Relaxed structures from a DFT study of NH on S's site in free-standing monolayer 1T-SnS2

They can include metastable forms and reference structures, such as a clean host or a free molecule. Learned potentials proposed many of the starting structures, and made any amorphous part.

A slab (HNS71Sn36, charge +1, net moment 1 μB), relaxed in HSE06:
109
Lattice="21.9573 0 0 -10.9787 19.0156 0 0 0 19" pbc="T T F"
S 1.075 1.273 7.636
S 20.857 1.201 7.709
S 16.391 1.101 7.865
S 18.362 4.24 7.935
S -0.043 4.455 7.919
S 9.122 1.051 8.021
S 12.774 1.066 7.967
S 3.602 4.198 7.959
S 7.299 4.214 7.991
S 10.965 4.235 7.997
S 14.634 4.258 7.957
S 1.823 7.446 8.047
S 5.471 7.391 8.027
S 9.142 7.403 8.029
S 12.804 7.418 8.026
S 16.478 7.422 8.02
S -1.839 7.47 8.048
S 5.499 13.701 8.044
S 7.367 16.767 7.964
S -0.019 16.898 8.039
S 3.663 16.886 7.979
S 5.406 0.98 8.108
S -3.669 10.601 8.084
S -0.004 10.585 8.084
S 3.661 10.57 8.066
S 7.323 10.564 8.068
S 10.984 10.577 8.082
S 14.638 10.586 8.084
S -1.842 13.745 8.092
S 1.828 13.728 8.056
S 9.185 13.734 8.101
S -5.507 13.761 8.119
S 12.818 13.76 8.128
S -3.692 16.903 8.122
S -7.345 16.983 8.207
S 11.019 16.974 8.198
Sn 1.654 3.211 9.314
Sn 16.504 3.177 9.339
Sn 7.273 18.985 9.306
Sn 14.636 0.018 9.373
Sn -1.718 3.227 9.388
Sn 5.45 3.178 9.402
Sn 12.824 3.18 9.422
Sn -3.652 6.343 9.446
Sn 14.643 6.339 9.445
Sn 5.498 15.834 9.438
Sn 7.376 0.008 9.526
Sn 10.999 0.009 9.462
Sn 9.146 3.179 9.453
Sn 3.631 6.334 9.454
Sn 7.306 6.334 9.456
Sn 10.978 6.338 9.463
Sn -0.012 6.425 9.504
Sn -5.49 9.507 9.518
Sn -1.84 9.539 9.535
Sn 1.84 9.536 9.527
Sn 5.485 9.504 9.509
Sn 9.145 9.5 9.511
Sn 12.806 9.5 9.514
Sn 0.01 12.69 9.529
Sn 3.67 12.683 9.513
Sn 7.325 12.674 9.526
Sn -1.807 15.847 9.536
Sn 9.154 15.85 9.544
Sn 1.846 15.856 9.469
Sn -3.654 12.678 9.555
Sn 10.974 12.665 9.563
Sn 14.631 12.668 9.566
Sn -5.461 15.807 9.602
Sn 12.782 15.829 9.605
Sn -0.028 0.054 9.737
Sn -7.13 18.901 9.794
N -0.003 2.167 10.354
S 3.456 2.112 10.793
S 14.69 2.118 10.83
S 18.437 2.144 10.753
S 5.521 18.003 10.817
S 7.264 2.13 10.908
S 10.985 2.125 10.893
S 1.792 5.216 10.885
S 5.443 5.238 10.887
S 16.494 5.244 10.858
S -1.801 5.261 10.909
S 9.128 5.269 10.906
S 12.815 5.268 10.895
S 7.304 8.419 10.942
S 10.972 8.427 10.949
S 14.641 8.426 10.943
S 3.681 14.823 10.927
S 1.871 17.986 10.887
S -3.661 8.43 10.954
S 3.654 8.419 10.95
S 0.006 8.478 10.984
S -5.49 11.62 10.997
S -1.82 11.634 10.996
S 1.845 11.64 10.979
S 5.491 11.616 10.968
S 9.136 11.603 10.989
S 12.806 11.608 11.001
S -7.322 14.815 11.039
S -3.629 14.786 11.021
S 0.03 14.812 10.966
S 7.306 14.811 10.959
S 10.964 14.793 11.037
S -1.788 17.98 10.963
S 9.125 18.013 10.996
S -5.362 17.922 11.136
S -9.143 18.062 11.068
H 0.026 2.314 11.364

A slab (HNS71Sn36, charge +2), relaxed in HSE06:
109
Lattice="21.9573 0 0 -10.9787 19.0156 0 0 0 19" pbc="T T F"
S 1.05 1.243 7.648
S 20.876 1.244 7.656
S -0.004 4.473 7.907
S 3.617 4.193 7.985
S 7.314 4.21 8.048
S 18.332 4.197 7.988
S 9.141 1.041 8.12
S 12.815 1.042 8.12
S 10.977 4.219 8.083
S 14.64 4.212 8.051
S 5.483 7.4 8.07
S 9.148 7.405 8.085
S 12.807 7.405 8.088
S 16.47 7.402 8.076
S -1.844 7.463 8.078
S 1.837 7.462 8.074
S -3.675 10.6 8.143
S -0.003 10.594 8.144
S 3.67 10.6 8.136
S 7.322 10.587 8.14
S 10.978 10.591 8.145
S 14.633 10.588 8.146
S 5.421 0.971 8.175
S 16.539 0.974 8.174
S -5.513 13.765 8.196
S -1.84 13.75 8.184
S 1.836 13.751 8.181
S 5.511 13.766 8.19
S 9.155 13.775 8.206
S 12.8 13.775 8.207
S -3.69 16.899 8.215
S -0.002 16.896 8.176
S 3.689 16.901 8.21
S -7.359 16.988 8.281
S 7.356 16.989 8.279
S 10.975 16.975 8.29
Sn -1.682 3.232 9.334
Sn 1.674 3.235 9.333
Sn 5.459 3.179 9.448
Sn 9.143 3.18 9.536
Sn 12.811 3.18 9.536
Sn 16.495 3.18 9.451
Sn -3.645 6.342 9.489
Sn 3.64 6.342 9.483
Sn 7.31 6.336 9.507
Sn 10.977 6.339 9.527
Sn 14.643 6.336 9.512
Sn -0.003 6.431 9.516
Sn 7.373 0.006 9.615
Sn 10.978 0.004 9.593
Sn 14.584 0.006 9.614
Sn -1.842 9.534 9.582
Sn 1.838 9.534 9.577
Sn 5.487 9.503 9.567
Sn 9.146 9.499 9.569
Sn 12.807 9.499 9.573
Sn 16.466 9.503 9.576
Sn -3.66 12.671 9.631
Sn -0.001 12.679 9.622
Sn 3.657 12.671 9.624
Sn 7.323 12.666 9.631
Sn 10.976 12.665 9.637
Sn 14.631 12.666 9.637
Sn -1.82 15.839 9.647
Sn 1.818 15.84 9.643
Sn 0 0.074 9.743
Sn -5.462 15.803 9.689
Sn 5.46 15.805 9.684
Sn 9.165 15.839 9.69
Sn 12.789 15.837 9.69
Sn -7.123 18.901 9.862
Sn 7.122 18.903 9.86
N 0 2.173 10.343
S 3.435 2.116 10.827
S 18.518 2.117 10.832
S -1.791 5.218 10.908
S 1.788 5.219 10.906
S 5.437 5.241 10.927
S 16.515 5.241 10.933
S 7.255 2.136 10.982
S 10.977 2.13 11.002
S 14.699 2.136 10.982
S 9.127 5.278 10.973
S 12.825 5.277 10.975
S -3.656 8.413 11.002
S 3.653 8.413 10.996
S 7.306 8.42 10.998
S 10.975 8.431 11.008
S 14.646 8.42 11.004
S -0.001 8.455 11.021
S -5.494 11.608 11.066
S -1.831 11.611 11.069
S 1.83 11.611 11.065
S 5.49 11.608 11.058
S 9.146 11.606 11.066
S 12.806 11.607 11.069
S -7.326 14.814 11.12
S -3.643 14.772 11.115
S 0 14.786 11.095
S 3.642 14.772 11.109
S 7.322 14.814 11.116
S 10.977 14.799 11.14
S -1.813 17.975 11.076
S 1.812 17.975 11.075
S -9.163 18.076 11.129
S 9.16 18.076 11.13
S -5.376 17.921 11.221
S 5.374 17.922 11.219
H -0.002 2.323 11.352

A slab (HNS71Sn36), relaxed in HSE06:
109
Lattice="21.9573 0 0 -10.9787 19.0156 0 0 0 19" pbc="T T F"
S 1.864 1.045 7.819
S 20.091 1.046 7.821
S -0.002 4.272 7.811
S 5.501 1.069 7.936
S 16.453 1.069 7.94
S 3.658 4.233 7.907
S 18.296 4.233 7.911
S -1.842 7.414 7.921
S 1.837 7.414 7.92
S 5.49 7.405 7.948
S -7.317 16.902 7.935
S 7.312 16.903 7.938
S 10.977 16.915 7.914
S 9.149 1.068 7.976
S 12.804 1.068 7.978
S 7.319 4.235 7.956
S 10.977 4.234 7.974
S 14.635 4.235 7.96
S 9.148 7.405 7.963
S 12.805 7.404 7.964
S 16.464 7.404 7.95
S -3.664 10.577 7.959
S -0.002 10.58 7.952
S 3.66 10.578 7.959
S 7.317 10.576 7.964
S 10.976 10.575 7.962
S 14.636 10.576 7.964
S -5.491 13.744 7.966
S -1.833 13.747 7.97
S 1.829 13.747 7.971
S 5.487 13.745 7.968
S 9.147 13.745 7.955
S 12.805 13.745 7.954
S -3.659 16.914 7.967
S -0.002 16.917 7.979
S 3.655 16.914 7.97
Sn 3.649 0.016 9.347
Sn -0.002 0.1 9.287
Sn -1.753 3.135 9.285
Sn 1.752 3.136 9.282
Sn -0.002 6.339 9.332
Sn 7.312 0.014 9.415
Sn 10.977 0.013 9.432
Sn 14.641 0.013 9.419
Sn 18.304 0.016 9.353
Sn 5.46 3.182 9.381
Sn 9.139 3.182 9.42
Sn 12.814 3.182 9.423
Sn 16.494 3.181 9.385
Sn -3.648 6.324 9.374
Sn 3.645 6.325 9.371
Sn 7.311 6.346 9.402
Sn 10.976 6.348 9.415
Sn 14.642 6.346 9.405
Sn -5.488 9.511 9.407
Sn -1.831 9.513 9.396
Sn 1.827 9.513 9.396
Sn 5.484 9.511 9.406
Sn 9.145 9.519 9.41
Sn 12.807 9.519 9.41
Sn -7.326 12.693 9.411
Sn -3.663 12.687 9.416
Sn -0.002 12.686 9.415
Sn 3.659 12.687 9.418
Sn 7.321 12.694 9.412
Sn 10.976 12.695 9.403
Sn -9.166 15.881 9.382
Sn -5.496 15.861 9.41
Sn -1.833 15.858 9.424
Sn 1.829 15.858 9.426
Sn 5.492 15.861 9.414
Sn 9.162 15.881 9.383
N -0.001 2.125 10.169
S 3.572 2.122 10.788
S 18.382 2.122 10.792
S -1.783 5.225 10.781
S 1.782 5.225 10.779
S 5.464 5.283 10.84
S 16.49 5.283 10.843
S -3.647 8.433 10.841
S -0.002 8.434 10.824
S 3.644 8.432 10.84
S -7.341 14.825 10.85
S 10.977 14.824 10.844
S -9.189 18.045 10.79
S -5.517 17.984 10.841
S 5.513 17.983 10.845
S 9.187 18.044 10.793
S 7.283 2.13 10.855
S 10.976 2.128 10.875
S 14.669 2.13 10.858
S 9.138 5.295 10.864
S 12.814 5.295 10.866
S 7.311 8.457 10.858
S 10.976 8.463 10.863
S 14.641 8.457 10.859
S -5.493 11.628 10.861
S -1.831 11.621 10.859
S 1.827 11.62 10.859
S 5.489 11.627 10.862
S 9.149 11.637 10.86
S 12.803 11.637 10.859
S -3.669 14.802 10.867
S -0.003 14.797 10.871
S 3.664 14.801 10.869
S 7.337 14.824 10.852
S -1.84 17.973 10.874
S 1.834 17.973 10.876
H 0 2.127 11.189

A slab (HNS71Sn36, charge +2), relaxed in rev-vdW-DF2:
109
Lattice="22.0974 0 0 -11.0487 19.1369 0 0 0 19" pbc="T T F"
S 1.083 1.232 7.626
S 21.018 1.232 7.625
S 3.645 4.228 7.936
S 18.454 4.228 7.933
S 0 4.503 7.872
S 9.195 1.051 8.042
S 12.902 1.051 8.04
S 7.358 4.244 7.988
S 14.739 4.244 7.985
S 11.048 4.251 8.012
S -1.848 7.513 8.033
S 1.848 7.512 8.034
S 5.516 7.451 8.023
S 9.206 7.457 8.031
S 12.891 7.457 8.03
S 16.581 7.452 8.021
S 5.438 0.986 8.108
S 16.66 0.985 8.103
S -3.694 10.668 8.089
S 0 10.66 8.095
S 3.694 10.667 8.089
S 7.369 10.655 8.092
S 11.049 10.661 8.097
S 14.728 10.656 8.093
S -1.851 13.835 8.119
S 1.85 13.835 8.118
S -5.551 13.853 8.136
S 5.551 13.852 8.133
S -3.717 17.006 8.14
S -0.001 17.001 8.097
S 3.716 17.005 8.136
S 9.217 13.862 8.162
S 12.881 13.862 8.163
S -7.417 17.094 8.224
S 7.417 17.093 8.221
S 11.05 17.079 8.258
Sn -1.697 3.252 9.324
Sn 1.697 3.252 9.325
Sn 5.496 3.203 9.431
Sn 16.601 3.203 9.426
Sn 11.049 0.005 9.544
Sn 9.202 3.202 9.498
Sn 12.895 3.202 9.496
Sn -3.666 6.385 9.473
Sn 3.666 6.385 9.476
Sn 7.359 6.378 9.49
Sn 11.049 6.38 9.501
Sn 14.739 6.378 9.487
Sn 0 6.472 9.514
Sn 7.415 0.007 9.573
Sn 14.683 0.006 9.569
Sn -5.523 9.565 9.557
Sn -1.852 9.598 9.569
Sn 1.852 9.598 9.57
Sn 5.523 9.565 9.558
Sn 9.206 9.559 9.556
Sn 12.891 9.559 9.556
Sn 7.371 12.746 9.619
Sn 11.049 12.742 9.629
Sn 14.727 12.746 9.62
Sn -3.682 12.755 9.605
Sn 0 12.764 9.599
Sn 3.682 12.755 9.604
Sn -1.832 15.944 9.607
Sn 1.831 15.944 9.605
Sn -5.499 15.909 9.658
Sn 5.499 15.909 9.654
Sn 9.223 15.933 9.687
Sn 12.874 15.933 9.689
Sn 0 0.06 9.753
Sn -7.183 19.032 9.831
Sn 7.183 19.032 9.826
N 0 2.186 10.354
S 3.467 2.139 10.86
S 18.629 2.139 10.856
S -1.805 5.249 10.932
S 1.804 5.249 10.934
S 5.48 5.277 10.949
S 16.617 5.277 10.946
S 7.307 2.148 10.983
S 11.05 2.141 10.993
S 14.792 2.148 10.979
S 9.191 5.308 10.981
S 12.908 5.307 10.979
S -3.678 8.468 11.022
S 0 8.513 11.049
S 3.677 8.468 11.023
S 7.356 8.473 11.02
S 11.049 8.481 11.024
S 14.742 8.472 11.019
S -5.523 11.683 11.08
S -1.842 11.693 11.083
S 1.842 11.693 11.083
S 5.523 11.684 11.079
S 9.205 11.677 11.09
S 12.893 11.676 11.091
S -7.362 14.905 11.139
S -3.664 14.874 11.116
S 0.001 14.889 11.095
S 3.665 14.875 11.113
S 7.362 14.905 11.137
S -1.824 18.095 11.066
S 1.825 18.096 11.063
S 11.048 14.884 11.172
S -5.412 18.044 11.213
S 5.412 18.045 11.209
S -9.211 18.182 11.166
S 9.209 18.182 11.164
H 0 2.34 11.375

A slab (HNS71Sn36, charge +1, net moment 1 μB), relaxed in r2SCAN+rVV10:
109
Lattice="21.931 0 0 -10.9655 18.9928 0 0 0 19" pbc="T T F"
S 1.867 1.043 7.803
S 20.06 1.042 7.803
S -0.002 4.279 7.804
S 3.666 4.239 7.922
S 18.261 4.239 7.921
S 10.963 16.879 7.919
S 5.515 1.068 7.956
S 9.15 1.073 8.04
S 12.778 1.072 8.041
S 16.412 1.067 7.956
S 7.326 4.239 8.017
S 14.601 4.238 8.016
S -1.847 7.424 7.955
S 1.844 7.424 7.956
S 5.496 7.407 8.016
S 16.432 7.407 8.014
S -3.669 10.57 8.036
S -0.002 10.578 8.023
S 3.666 10.57 8.038
S 14.615 10.559 8.05
S -5.483 13.713 8.036
S 5.479 13.713 8.038
S 9.133 13.71 8.013
S 12.793 13.71 8.012
S -7.297 16.864 7.954
S -3.643 16.886 8.024
S 3.64 16.885 8.025
S 7.293 16.864 7.955
S 10.963 4.236 8.055
S 9.143 7.4 8.054
S 12.784 7.4 8.053
S 7.312 10.559 8.052
S 10.963 10.553 8.051
S -1.832 13.727 8.053
S 1.828 13.727 8.054
S -0.002 16.897 8.056
Sn 3.644 0.016 9.349
Sn -0.002 0.099 9.28
Sn -1.753 3.132 9.282
Sn 1.749 3.132 9.282
Sn 18.282 0.016 9.351
Sn 5.454 3.176 9.42
Sn 16.473 3.176 9.419
Sn -3.643 6.318 9.42
Sn -0.002 6.332 9.352
Sn 3.639 6.318 9.421
Sn -9.153 15.862 9.418
Sn 9.149 15.862 9.419
Sn 7.305 0.009 9.477
Sn 10.964 0.008 9.529
Sn 14.622 0.009 9.478
Sn 9.13 3.177 9.518
Sn 12.797 3.177 9.517
Sn 7.306 6.34 9.496
Sn 10.963 6.343 9.527
Sn 14.621 6.34 9.494
Sn -5.482 9.501 9.514
Sn -1.827 9.505 9.475
Sn 1.823 9.505 9.476
Sn 5.478 9.502 9.516
Sn 9.138 9.506 9.525
Sn 12.789 9.506 9.524
Sn -7.316 12.678 9.512
Sn -3.655 12.674 9.524
Sn -0.002 12.674 9.516
Sn 3.651 12.674 9.526
Sn 7.312 12.678 9.514
Sn 10.963 12.676 9.491
Sn -5.485 15.842 9.475
Sn -1.829 15.838 9.518
Sn 1.825 15.838 9.519
Sn 5.481 15.842 9.477
N -0.002 2.121 10.175
S 3.553 2.115 10.823
S 18.374 2.116 10.823
S -1.775 5.203 10.823
S 1.771 5.203 10.823
S -9.185 18.038 10.82
S 9.181 18.038 10.821
S 7.256 2.124 10.939
S 14.671 2.124 10.939
S 5.444 5.266 10.919
S 16.483 5.266 10.918
S -3.634 8.407 10.936
S -0.002 8.398 10.905
S 3.629 8.407 10.937
S -7.34 14.826 10.935
S 7.337 14.826 10.936
S 10.964 14.825 10.915
S -5.533 17.976 10.905
S 5.529 17.976 10.907
S 10.964 2.121 10.985
S 9.121 5.283 10.981
S 12.806 5.283 10.981
S 7.298 8.442 10.98
S 14.629 8.442 10.978
S 10.964 8.453 10.995
S -5.485 11.618 10.98
S -1.827 11.597 10.973
S 1.822 11.598 10.974
S 5.481 11.618 10.982
S 9.14 11.633 10.978
S 12.787 11.632 10.977
S -3.674 14.796 10.973
S -0.002 14.782 10.986
S 3.669 14.796 10.975
S -1.849 17.955 10.976
S 1.845 17.956 10.976
H -0.003 2.119 11.197

A slab (HNS71Sn36, charge +1, net moment 1 μB), relaxed in rev-vdW-DF2:
109
Lattice="22.0974 0 0 -11.0487 19.1369 0 0 0 19" pbc="T T F"
S 20.213 1.05 7.786
S 1.878 1.05 7.785
S -0.003 4.311 7.786
S 5.554 1.074 7.927
S 16.539 1.075 7.931
S 3.693 4.272 7.896
S 18.399 4.272 7.899
S -1.861 7.48 7.934
S 1.856 7.481 7.933
S -7.355 16.991 7.931
S 7.35 16.991 7.934
S 11.046 17.005 7.902
S 9.218 1.08 8.005
S 12.876 1.08 8.007
S 7.38 4.27 7.984
S 11.047 4.268 8.02
S 14.714 4.27 7.987
S 5.535 7.464 7.987
S 9.212 7.457 8.021
S 12.882 7.457 8.023
S 16.558 7.464 7.99
S -3.697 10.649 8.013
S 3.693 10.65 8.011
S 7.367 10.641 8.024
S 11.047 10.636 8.025
S 14.726 10.64 8.026
S -0.002 10.656 7.998
S -5.526 13.816 8.011
S -1.847 13.829 8.024
S 1.843 13.829 8.024
S 5.523 13.817 8.012
S 9.203 13.815 7.992
S 12.89 13.815 7.992
S -3.673 17.013 7.992
S -0.001 17.024 8.021
S 3.67 17.013 7.995
Sn 3.673 0.015 9.346
Sn -0.003 0.097 9.283
Sn -1.769 3.157 9.28
Sn 1.765 3.157 9.279
Sn 18.419 0.014 9.35
Sn 5.496 3.2 9.409
Sn 16.597 3.2 9.415
Sn -3.671 6.367 9.418
Sn -0.002 6.381 9.351
Sn 3.667 6.367 9.415
Sn -9.223 15.981 9.419
Sn 9.218 15.981 9.421
Sn 7.361 0.01 9.464
Sn 11.047 0.009 9.511
Sn 14.732 0.009 9.467
Sn 9.199 3.201 9.502
Sn 12.894 3.201 9.504
Sn 7.362 6.388 9.482
Sn 11.047 6.391 9.513
Sn 14.731 6.388 9.486
Sn -5.524 9.574 9.511
Sn -1.841 9.577 9.472
Sn 1.837 9.577 9.471
Sn 5.52 9.573 9.507
Sn 9.207 9.578 9.514
Sn 12.886 9.578 9.516
Sn -7.372 12.774 9.509
Sn -3.683 12.77 9.517
Sn -0.002 12.769 9.506
Sn 3.679 12.77 9.517
Sn 7.368 12.774 9.509
Sn 11.046 12.771 9.488
Sn -5.527 15.961 9.467
Sn -1.842 15.958 9.503
Sn 1.839 15.958 9.504
Sn 5.523 15.961 9.471
N -0.002 2.137 10.183
S 3.584 2.131 10.835
S 18.51 2.132 10.839
S -1.79 5.244 10.84
S 1.786 5.244 10.838
S -9.252 18.174 10.839
S 9.248 18.174 10.841
S 7.313 2.139 10.944
S 14.779 2.139 10.948
S 5.489 5.306 10.928
S 16.605 5.306 10.932
S -0.002 8.464 10.922
S 3.658 8.471 10.95
S 11.047 14.935 10.935
S -5.571 18.112 10.916
S 5.566 18.112 10.92
S 11.046 2.136 10.988
S 9.191 5.323 10.985
S 12.901 5.323 10.988
S -3.662 8.471 10.953
S 7.355 8.505 10.987
S 11.046 8.515 11.003
S 14.738 8.505 10.991
S -5.526 11.707 10.995
S -1.84 11.688 10.985
S 1.836 11.687 10.985
S 5.522 11.705 10.993
S 9.209 11.718 10.991
S 12.884 11.718 10.992
S -7.394 14.939 10.951
S -3.699 14.909 10.982
S -0.002 14.896 10.992
S 3.695 14.908 10.984
S 7.39 14.938 10.953
S -1.862 18.091 10.979
S 1.857 18.091 10.981
H -0.002 2.138 11.215

A slab (HNS71Sn36), relaxed in rev-vdW-DF2:
109
Lattice="22.0974 0 0 -11.0487 19.1369 0 0 0 19" pbc="T T F"
S 1.877 1.043 7.784
S 20.22 1.043 7.783
S 0 4.294 7.784
S 5.542 1.066 7.903
S 9.211 1.065 7.948
S 12.886 1.065 7.948
S 16.555 1.066 7.902
S 3.688 4.256 7.878
S 7.37 4.255 7.934
S 14.727 4.255 7.934
S 18.41 4.256 7.878
S 5.529 7.444 7.934
S 16.569 7.445 7.934
S -1.853 7.456 7.902
S 1.853 7.456 7.902
S -3.687 10.635 7.948
S 0 10.637 7.941
S 3.686 10.634 7.948
S -5.524 13.817 7.948
S 5.524 13.817 7.948
S 9.207 13.816 7.934
S 12.89 13.816 7.934
S -7.359 16.994 7.902
S -3.678 17.008 7.941
S 3.678 17.008 7.941
S 7.359 16.994 7.902
S 11.049 17.004 7.878
S 11.049 4.253 7.953
S 9.21 7.443 7.952
S 12.888 7.443 7.952
S 7.366 10.631 7.953
S 11.049 10.629 7.951
S 14.731 10.631 7.953
S -1.842 13.821 7.955
S 1.842 13.821 7.954
S 0 17.011 7.954
Sn 3.675 0.004 9.343
Sn 18.422 0.004 9.343
Sn 0 0.084 9.28
Sn -1.769 3.147 9.281
Sn 1.769 3.148 9.281
Sn 0 6.37 9.343
Sn 7.361 0.002 9.419
Sn 11.049 0.002 9.438
Sn 14.737 0.002 9.418
Sn 5.498 3.191 9.387
Sn 9.2 3.191 9.431
Sn 12.898 3.191 9.431
Sn 16.599 3.191 9.386
Sn -3.671 6.355 9.386
Sn 3.671 6.356 9.386
Sn 7.36 6.376 9.423
Sn 11.049 6.378 9.436
Sn 14.737 6.376 9.423
Sn -5.522 9.561 9.431
Sn -1.841 9.563 9.419
Sn 1.841 9.563 9.419
Sn 5.522 9.561 9.431
Sn 9.207 9.569 9.436
Sn 12.891 9.569 9.436
Sn -7.371 12.763 9.431
Sn -3.685 12.757 9.438
Sn 0 12.756 9.437
Sn 3.685 12.757 9.438
Sn 7.371 12.764 9.431
Sn 11.049 12.764 9.422
Sn -1.843 15.948 9.437
Sn 1.843 15.948 9.436
Sn -9.222 15.969 9.386
Sn -5.529 15.951 9.419
Sn 5.529 15.951 9.418
Sn 9.222 15.969 9.386
N 0 2.126 10.184
S 3.597 2.121 10.822
S 18.5 2.121 10.821
S -1.794 5.244 10.822
S 1.794 5.245 10.822
S -9.246 18.15 10.822
S 9.245 18.15 10.821
S 7.331 2.13 10.896
S 11.049 2.129 10.918
S 14.767 2.13 10.896
S 5.5 5.302 10.888
S 9.199 5.314 10.916
S 12.899 5.314 10.916
S 16.597 5.302 10.887
S -3.669 8.473 10.896
S 0 8.473 10.878
S 3.669 8.473 10.896
S 7.36 8.499 10.916
S 11.049 8.505 10.922
S 14.737 8.498 10.916
S -5.527 11.693 10.918
S -1.841 11.685 10.916
S 1.841 11.685 10.916
S 5.527 11.693 10.918
S 9.21 11.703 10.916
S 12.887 11.703 10.916
S -7.387 14.913 10.896
S -3.692 14.889 10.916
S 0 14.884 10.921
S 3.692 14.889 10.916
S 7.387 14.913 10.896
S 11.049 14.912 10.887
S -5.553 18.09 10.878
S -1.85 18.079 10.916
S 1.85 18.079 10.916
S 5.553 18.09 10.877
H -0.001 2.126 11.217
